Relaxed structures: Al0.6875Ga0.3125As/Al0.0625Ga0.9375As on GaAs(001)

Each layer is strained to the substrate's lattice, and an alloy is one quasirandom cell.

A superlattice of the two layers (Al20As48Ga28), relaxed in r2SCAN:
96
Lattice="7.9917 0 0 0 7.9917 0 0 0 33.9682" pbc="T T T"
Al 0 0 0.711
Ga 3.996 0 0.712
Al 0 3.996 0.713
Al 3.996 3.995 0.719
As 1.996 0 2.133
As 5.996 0 2.133
As 1.997 3.996 2.131
As 5.995 3.996 2.131
Al 1.999 2 3.549
Al 5.993 1.999 3.549
Al 1.999 5.992 3.548
Al 5.993 5.992 3.548
As 0 1.996 4.966
As 3.996 1.994 4.966
As 3.997 5.997 4.964
As 7.991 5.996 4.964
Al 0.002 3.998 6.379
Ga 3.996 3.997 6.384
Al 0.001 7.99 6.384
Al 3.995 7.99 6.387
As 1.997 0.002 7.797
As 5.994 0 7.796
As 1.996 3.992 7.8
As 5.997 3.996 7.798
Al 1.999 1.995 9.216
Ga 5.992 1.997 9.217
Ga 1.999 5.994 9.214
Ga 5.993 5.995 9.215
As 0.003 2 10.633
As 3.994 2.001 10.633
As 0 5.993 10.635
As 3.996 5.99 10.634
Ga 3.997 0 12.046
Al 7.99 0.001 12.045
Al 7.99 3.995 12.049
Al 3.998 3.994 12.053
As 1.995 0 13.467
As 1.999 3.996 13.465
As 5.994 3.997 13.467
As 5.997 7.991 13.469
Al 1.999 1.999 14.882
Al 5.993 1.999 14.883
Al 1.999 5.992 14.883
Al 5.993 5.992 14.884
As 0 1.994 16.296
As 3.996 1.997 16.297
As 0 5.998 16.296
As 3.995 5.994 16.297
Al 0 0 17.714
Ga 3.996 0 17.719
Ga 0 3.996 17.712
Ga 3.996 3.996 17.715
As 1.996 0 19.128
As 5.996 0 19.128
As 1.998 3.996 19.129
As 5.994 3.996 19.129
Ga 1.999 1.998 20.542
Ga 5.992 1.998 20.542
Ga 1.999 5.994 20.542
Ga 5.992 5.994 20.542
As 0 1.998 21.955
As 3.996 1.999 21.956
As 0 5.994 21.955
As 3.996 5.993 21.956
Ga 0 0 23.368
Ga 3.996 0 23.368
Ga 0 3.996 23.368
Ga 3.996 3.996 23.368
As 1.998 0 24.782
As 5.994 0 24.782
As 1.999 3.996 24.78
As 5.993 3.996 24.78
Ga 1.998 2 26.194
Ga 5.994 2 26.194
Ga 1.998 5.992 26.194
Ga 5.994 5.992 26.194
As 0 1.996 27.609
As 3.996 1.998 27.608
As 0 5.996 27.609
As 3.996 5.994 27.608
Al 0 0 29.022
Ga 3.996 0 29.024
Ga 0 3.996 29.02
Ga 3.996 3.996 29.021
As 1.996 0 30.434
As 5.996 0 30.434
As 1.999 3.996 30.436
As 5.993 3.996 30.436
Ga 1.999 1.997 31.85
Ga 5.992 1.997 31.85
Ga 1.999 5.995 31.85
Ga 5.992 5.995 31.85
As 0 1.998 33.268
As 3.996 2.002 33.269
As 0 5.994 33.269
As 3.996 5.99 33.269
